Relaxed surfaces of Nb2Ga2SiGe (Amm2)

Miller indices refer to the conventional cell with roughly a = 3.7 Å, b = 3.6 Å, c = 14.3 Å. A slab's termination, or an adsorbate's site, needn't be the most stable one. Unless it was free, the lattice is the bulk crystal's, which may come from another functional.

A (001) slab (4 Ga, 2 Ge, 4 Nb and 2 Si atoms), relaxed in RPBE with the first 6 atoms held:
12
Lattice="3.6928 0 0 0 3.7038 0 0 0 27.38" pbc="T T F"
Si 0 0 6.211
Nb 1.846 1.852 6.636
Ga 1.846 0 8.804
Ga 0 1.852 8.794
Nb 0 0 11.009
Ge 1.846 1.852 11.536
Si 1.846 0 13.347
Nb 0 1.852 13.816
Ga 0 0 16.032
Ga 1.846 1.852 16.025
Nb 1.846 0 18.177
Ge 0 1.852 18.733

A (001) slab with O added as an adsorbate (16 Ga, 8 Ge, 16 Nb, 1 O and 8 Si atoms), relaxed in RPBE with the first 24 atoms held:
49
Lattice="0 7.4077 0 -7.3857 -3.7038 0 0 0 27.38" pbc="T T F"
Ge -3.693 -1.852 6.133
Ge -3.693 1.852 6.133
Ge 0 1.852 6.133
Ge 0 5.556 6.133
Nb -5.539 0 6.689
Nb -1.846 0 6.689
Nb -5.539 3.704 6.689
Nb -1.846 3.704 6.689
Ga -5.539 -1.852 8.844
Ga -3.693 0 8.837
Ga 0 0 8.837
Ga -5.539 1.852 8.844
Ga -1.846 1.852 8.844
Ga -3.693 3.704 8.837
Ga 0 3.704 8.837
Ga -1.846 5.556 8.844
Nb -3.693 -1.852 11.052
Nb -3.693 1.852 11.052
Nb 0 1.852 11.052
Nb 0 5.556 11.052
Si -5.539 0 11.536
Si -1.846 0 11.536
Si -5.539 3.704 11.536
Si -1.846 3.704 11.536
Ge -5.543 -1.851 13.348
Ge -5.543 1.851 13.348
Ge -1.843 1.851 13.347
Ge -1.843 5.556 13.347
Nb -3.693 3.704 13.844
Nb -7.385 -3.704 13.871
Nb -3.688 0 13.859
Nb -0.001 3.704 13.853
Ga -5.54 0 16.046
Ga -7.383 -1.848 16.11
Ga -1.846 0 16.08
Ga -7.383 1.848 16.11
Ga -3.688 1.868 16.054
Ga -5.548 3.704 16.071
Ga -1.828 3.704 16.057
Ga -3.688 5.539 16.054
Nb -5.523 -1.828 18.211
Nb -5.523 1.828 18.211
Nb -1.874 1.851 18.257
Nb -1.874 5.556 18.257
Si -3.739 0 18.494
Si -3.667 3.704 18.585
Si -7.375 0 18.748
Si -7.154 3.704 18.974
O -1.291 0 19.641

A (001) slab with O added as an adsorbate (16 Ga, 8 Ge, 16 Nb, 1 O and 8 Si atoms), relaxed in RPBE with the first 24 atoms held:
49
Lattice="0 7.4077 0 -7.3857 -3.7038 0 0 0 27.38" pbc="T T F"
Ge -3.693 -1.852 6.133
Ge -3.693 1.852 6.133
Ge 0 1.852 6.133
Ge 0 5.556 6.133
Nb -5.539 0 6.689
Nb -1.846 0 6.689
Nb -5.539 3.704 6.689
Nb -1.846 3.704 6.689
Ga -5.539 -1.852 8.844
Ga -3.693 0 8.837
Ga 0 0 8.837
Ga -5.539 1.852 8.844
Ga -1.846 1.852 8.844
Ga -3.693 3.704 8.837
Ga 0 3.704 8.837
Ga -1.846 5.556 8.844
Nb -3.693 -1.852 11.052
Nb -3.693 1.852 11.052
Nb 0 1.852 11.052
Nb 0 5.556 11.052
Si -5.539 0 11.536
Si -1.846 0 11.536
Si -5.539 3.704 11.536
Si -1.846 3.704 11.536
Ge -5.538 -1.85 13.346
Ge -1.847 5.557 13.346
Ge -5.538 1.851 13.35
Ge -1.848 1.851 13.35
Nb -7.384 -0.001 13.843
Nb -0.002 -0.001 13.843
Nb -3.693 3.709 13.846
Nb -3.693 0.001 13.862
Ga -5.548 3.718 16.046
Ga -1.838 3.718 16.046
Ga -7.382 -1.849 16.054
Ga -3.693 -1.843 16.079
Ga -5.542 0.003 16.096
Ga -1.844 0.003 16.096
Ga -3.693 1.854 16.071
Ga -0.003 5.559 16.054
Nb -5.523 -1.887 18.244
Nb -5.595 1.88 18.205
Nb -1.791 1.88 18.205
Nb -1.863 5.521 18.244
Si -3.693 3.632 18.449
Si -7.362 0.027 18.664
Si -0.024 0.027 18.664
Si -3.693 0.322 19.068
O -3.693 -1.261 19.597

A (001) slab with O added as an adsorbate (16 Ga, 8 Ge, 16 Nb, 1 O and 8 Si atoms), relaxed in RPBE with the first 24 atoms held:
49
Lattice="0 7.4077 0 -7.3857 -3.7038 0 0 0 27.38" pbc="T T F"
Ge -3.693 -1.852 6.133
Ge -3.693 1.852 6.133
Ge 0 1.852 6.133
Ge 0 5.556 6.133
Nb -5.539 0 6.689
Nb -1.846 0 6.689
Nb -5.539 3.704 6.689
Nb -1.846 3.704 6.689
Ga -5.539 -1.852 8.844
Ga -3.693 0 8.837
Ga 0 0 8.837
Ga -5.539 1.852 8.844
Ga -1.846 1.852 8.844
Ga -3.693 3.704 8.837
Ga 0 3.704 8.837
Ga -1.846 5.556 8.844
Nb -3.693 -1.852 11.052
Nb -3.693 1.852 11.052
Nb 0 1.852 11.052
Nb 0 5.556 11.052
Si -5.539 0 11.536
Si -1.846 0 11.536
Si -5.539 3.704 11.536
Si -1.846 3.704 11.536
Ge -5.539 -1.852 13.337
Ge -5.539 1.852 13.351
Ge -1.842 1.852 13.351
Ge -1.85 5.556 13.351
Nb -7.381 0 13.847
Nb -3.697 0 13.847
Nb -7.381 3.704 13.847
Nb -3.697 3.704 13.847
Ga -1.846 0 16.047
Ga -1.846 3.704 16.047
Ga -7.365 -1.852 16.077
Ga -3.713 -1.852 16.077
Ga -5.539 0.007 16.06
Ga -3.68 1.852 16.06
Ga -5.539 3.697 16.06
Ga -0.013 5.556 16.06
Nb -5.539 1.852 18.229
Nb -1.811 1.852 18.202
Nb -1.882 5.556 18.202
Si -3.657 0.048 18.645
Si -3.657 3.656 18.645
Si -0.035 3.752 18.645
Si -0.035 7.36 18.645
Nb -5.539 -1.852 18.899
O -5.539 -1.852 20.623

A (001) slab (16 Ga, 8 Ge, 16 Nb and 8 Si atoms), relaxed in RPBE with the first 24 atoms held:
48
Lattice="0 7.4077 0 -7.3857 -3.7038 0 0 0 27.38" pbc="T T F"
Ge -3.693 -1.852 6.133
Ge -3.693 1.852 6.133
Ge 0 1.852 6.133
Ge 0 5.556 6.133
Nb -5.539 0 6.689
Nb -1.846 0 6.689
Nb -5.539 3.704 6.689
Nb -1.846 3.704 6.689
Ga -5.539 -1.852 8.844
Ga -3.693 0 8.837
Ga 0 0 8.837
Ga -5.539 1.852 8.844
Ga -1.846 1.852 8.844
Ga -3.693 3.704 8.837
Ga 0 3.704 8.837
Ga -1.846 5.556 8.844
Nb -3.693 -1.852 11.052
Nb -3.693 1.852 11.052
Nb 0 1.852 11.052
Nb 0 5.556 11.052
Si -5.539 0 11.536
Si -1.846 0 11.536
Si -5.539 3.704 11.536
Si -1.846 3.704 11.536
Ge -5.539 -1.851 13.344
Ge -5.539 1.853 13.344
Ge -1.846 1.853 13.344
Ge -1.846 5.557 13.344
Nb -3.693 0.001 13.859
Nb 0 0.001 13.86
Nb -3.693 3.705 13.859
Nb 0 3.705 13.86
Ga -3.693 -1.851 16.078
Ga -5.539 0.002 16.068
Ga -1.847 0.002 16.068
Ga -3.693 1.854 16.078
Ga 0 1.853 16.078
Ga -5.539 3.705 16.069
Ga -1.846 3.705 16.069
Ga 0 5.557 16.078
Nb -5.539 -1.849 18.234
Nb -5.54 1.855 18.234
Nb -1.846 1.855 18.234
Nb -1.846 5.558 18.234
Si -3.693 0.003 18.658
Si 0 0.002 18.659
Si -3.693 3.706 18.661
Si 0 3.706 18.659
